Relaxed surfaces of Pd5Hg2Ag (P4/mmm)

Miller indices refer to the conventional cell with roughly a = 4.5 Å, c = 6.4 Å. A slab's termination, or an adsorbate's site, needn't be the most stable one. Unless it was free, the lattice is the bulk crystal's, which may come from another functional.

A (100) slab (3 Ag, 6 Hg and 15 Pd atoms), relaxed in r2SCAN with the first 8 atoms held:
24
Lattice="4.5631 0 0 0 6.3389 0 0 0 25.8079" pbc="T T F"
Hg 0 0 11.763
Pd 2.282 1.569 11.763
Ag 0 3.169 11.763
Pd 2.282 4.77 11.763
Pd 2.282 0 14.045
Pd 0 1.569 14.045
Hg 2.282 3.169 14.045
Pd 0 4.77 14.045
Hg 0 0 7.093
Ag 0 3.169 7.149
Pd 2.282 1.56 7.301
Pd 2.282 4.779 7.301
Pd 0 1.56 9.441
Pd 0 4.778 9.441
Pd 2.282 0 9.516
Hg 2.282 3.169 9.512
Hg 0 0 16.31
Pd 2.282 1.586 16.334
Ag 0 3.169 16.332
Pd 2.282 4.753 16.334
Pd 2.282 0 18.54
Pd 0 1.548 18.556
Pd 0 4.791 18.556
Hg 2.282 3.169 18.712

A (112) slab (5 Ag, 10 Hg and 25 Pd atoms), relaxed in r2SCAN:
40
Lattice="6.4533 0 0 0 9.0458 0 0 0 23.4665" pbc="T T F"
Hg 3.227 6.937 7.048
Ag 0 2.404 7.138
Hg 3.227 2.37 7.158
Pd 1.573 0.116 7.327
Pd 4.88 0.116 7.327
Pd 1.656 4.668 7.27
Pd 4.797 4.668 7.27
Pd 0 6.897 7.314
Hg 0 4.612 9.434
Pd 1.68 6.82 9.442
Pd 4.773 6.82 9.442
Ag 3.227 0.072 9.523
Pd 1.577 2.327 9.454
Pd 4.877 2.327 9.454
Pd 3.227 4.534 9.469
Hg 0 0.012 9.562
Pd 0 2.14 11.733
Hg 3.227 2.14 11.733
Pd 1.616 4.388 11.665
Pd 4.837 4.388 11.665
Ag 0 6.663 11.733
Hg 3.227 6.663 11.733
Pd 1.616 8.938 11.802
Pd 4.837 8.938 11.802
Ag 3.227 4.208 13.944
Hg 0 4.268 13.904
Pd 1.577 1.954 14.013
Pd 4.877 1.954 14.013
Pd 1.68 6.506 14.024
Pd 4.773 6.506 14.024
Hg 0 8.714 14.032
Pd 3.227 8.793 13.997
Pd 1.573 4.164 16.139
Pd 4.88 4.164 16.139
Pd 0 6.429 16.152
Pd 1.656 8.658 16.197
Pd 4.797 8.658 16.197
Ag 0 1.876 16.328
Hg 3.227 1.91 16.308
Hg 3.227 6.389 16.419

A (102) slab (5 Ag, 10 Hg and 25 Pd atoms), relaxed in r2SCAN with the first 16 atoms held:
40
Lattice="4.5631 0 0 0 11.1117 0 0 0 26.1396" pbc="T T F"
Pd 2.282 1.742 11.117
Pd 2.282 4.511 11.105
Hg 2.282 7.298 11.117
Pd 2.282 10.085 11.13
Pd 0 2.637 12.406
Ag 0 5.424 12.419
Pd 0 8.211 12.432
Hg 0 10.98 12.419
Pd 2.282 0.764 13.708
Hg 2.282 3.55 13.721
Pd 2.282 6.337 13.733
Pd 2.282 9.106 13.721
Ag 0 1.676 15.022
Pd 0 4.463 15.035
Hg 0 7.232 15.022
Pd 0 10.001 15.009
Ag 0 1.805 7.284
Hg 0 7.312 7.275
Pd 0 10.09 7.442
Pd 0 4.593 7.457
Hg 2.282 0.193 8.377
Pd 2.282 2.976 8.415
Pd 2.282 8.492 8.448
Pd 2.282 5.735 8.476
Pd 0 0.75 9.844
Hg 0 3.5 9.88
Pd 0 6.299 9.864
Ag 0 9.086 9.892
Pd 2.282 5.444 16.232
Pd 2.282 8.216 16.25
Pd 2.282 2.713 16.27
Hg 2.282 11.016 16.261
Pd 0 5.843 17.624
Ag 0 8.649 17.764
Pd 0 0.266 17.852
Hg 0 3.029 17.955
Pd 2.282 4.336 18.636
Pd 2.282 1.5 18.662
Pd 2.282 9.854 18.688
Hg 2.282 7.056 18.801

A (001) slab (6 Ag, 12 Hg and 30 Pd atoms), relaxed in r2SCAN:
48
Lattice="4.5631 0 0 0 9.1263 0 0 0 33.4167" pbc="T T F"
Ag 0 4.36 7.346
Hg 2.282 2.523 7.409
Pd 2.282 4.894 8.837
Pd 2.282 0.183 8.9
Pd 0 2.018 8.853
Pd 0 6.636 8.92
Pd 2.282 2.455 10.385
Hg 0 4.352 10.382
Pd 2.282 7.029 10.431
Hg 0 8.918 10.382
Pd 2.282 0.174 11.955
Pd 0 2.124 11.961
Pd 2.282 4.71 11.961
Pd 0 6.673 11.96
Hg 2.282 6.976 13.549
Ag 0 9.003 13.547
Hg 2.282 2.413 13.559
Ag 0 4.437 13.555
Pd 2.282 0.136 15.146
Pd 0 2.14 15.15
Pd 2.282 4.706 15.149
Pd 0 6.706 15.145
Pd 2.282 2.411 16.708
Hg 0 4.415 16.709
Pd 2.282 6.974 16.708
Hg 0 8.978 16.708
Pd 2.282 0.143 18.267
Pd 0 2.143 18.272
Pd 2.282 4.699 18.271
Pd 0 6.703 18.267
Hg 2.282 2.413 19.867
Ag 0 4.44 19.87
Hg 2.282 6.976 19.857
Ag 0 9 19.862
Pd 2.282 0.147 21.455
Pd 0 2.11 21.456
Pd 2.282 4.738 21.461
Pd 0 6.687 21.456
Pd 2.282 2.465 22.985
Hg 0 4.355 23.035
Pd 2.282 7.018 23.032
Hg 0 8.915 23.035
Pd 0 2.072 24.496
Pd 2.282 4.746 24.517
Pd 2.282 0.331 24.58
Pd 0 6.582 24.564
Hg 2.282 7.086 26.008
Ag 0 8.923 26.071
